Relaxed structures: In0.3125Ga0.6875As0.3125Sb0.6875/Al0.8125Ga0.1875As0.125Sb0.875 on InAs(001)

Each layer is strained to the substrate's lattice, and an alloy is one quasirandom cell.

A superlattice of the two layers (Al19As10Ga22In7Sb38), relaxed in r2SCAN:
96
Lattice="8.6069 0 0 0 8.6069 0 0 0 36.6376" pbc="T T T"
Ga 0.004 4.222 0.574
In 8.525 0.08 0.687
Ga 4.294 4.298 0.664
Ga 4.397 8.597 0.786
Sb 6.472 4.35 2.105
Sb 2.132 4.268 2.159
As 6.387 8.527 2.244
Sb 2.222 0.036 2.332
In 6.44 2.09 3.734
Ga 2.142 6.386 3.727
Ga 6.444 6.488 3.655
Ga 2.17 2.231 3.843
Sb 4.31 6.36 5.241
Sb 8.582 6.368 5.216
Sb 0.052 2.253 5.404
Sb 4.256 2.26 5.431
In 0.044 8.543 6.913
In 4.25 8.557 6.95
Ga 4.394 4.37 6.99
Ga 8.527 4.384 6.97
As 6.462 4.43 8.396
Sb 2.154 4.345 8.482
Sb 6.469 8.495 8.586
Sb 2.125 8.587 8.716
In 6.524 2.302 9.968
Ga 6.451 6.315 10.046
Ga 2.07 2.22 10.089
Ga 2.162 6.398 10.146
As 8.598 6.324 11.402
As 0.058 2.267 11.513
As 4.316 6.405 11.472
Sb 4.244 2.161 11.585
Ga 0.034 4.342 12.873
Ga 4.277 4.424 12.948
In 8.56 8.553 12.885
Ga 4.362 8.447 12.954
Sb 6.473 4.398 14.364
As 6.375 8.462 14.384
Sb 2.141 4.349 14.483
Sb 2.235 8.557 14.55
In 6.429 2.04 15.851
Ga 6.44 6.522 15.921
Ga 2.178 2.183 16.003
Ga 2.15 6.42 16.1
Sb 0.037 2.152 17.537
Sb 8.544 6.457 17.528
Sb 4.271 2.172 17.593
Sb 4.35 6.435 17.576
Al 4.296 0.01 19.1
Al 8.479 4.307 19.1
Al 0.006 8.605 19.057
Ga 4.421 4.295 19.162
Sb 2.132 0.014 20.628
Sb 6.473 0.025 20.611
Sb 2.13 4.295 20.559
As 6.483 4.282 20.606
Ga 6.469 6.362 22.013
Al 6.552 2.26 22.1
Al 2.149 6.435 22.1
Al 2.042 2.179 22.171
Sb 4.315 2.182 23.582
As 8.585 2.177 23.582
Sb 4.336 6.431 23.588
Sb 8.584 6.439 23.597
Al 8.592 0.113 25.021
Al 8.602 4.198 25.044
Al 4.321 0.009 25.112
Ga 4.308 4.302 25.137
Sb 2.131 0.015 26.635
Sb 6.481 0.019 26.636
Sb 2.136 4.29 26.626
Sb 6.471 4.289 26.631
Al 2.153 2.172 28.211
Al 6.46 2.158 28.19
Al 2.137 6.436 28.19
Al 6.474 6.452 28.17
Sb 4.324 2.167 29.741
Sb 4.32 6.434 29.744
Sb 8.592 2.184 29.753
Sb 8.595 6.423 29.754
Al 8.598 0 31.243
Al 4.314 0.012 31.272
Ga 4.401 4.283 31.326
Al 8.508 4.303 31.364
Sb 2.136 0.043 32.79
Sb 6.471 0.013 32.811
Sb 2.173 4.278 32.802
As 6.447 4.289 32.788
Ga 6.434 6.352 34.209
Al 6.534 2.266 34.283
Al 2.177 6.47 34.271
Al 2.063 2.155 34.408
As 8.565 2.234 35.738
Sb 8.59 6.381 35.72
Sb 4.339 2.126 35.833
Sb 4.324 6.467 35.818
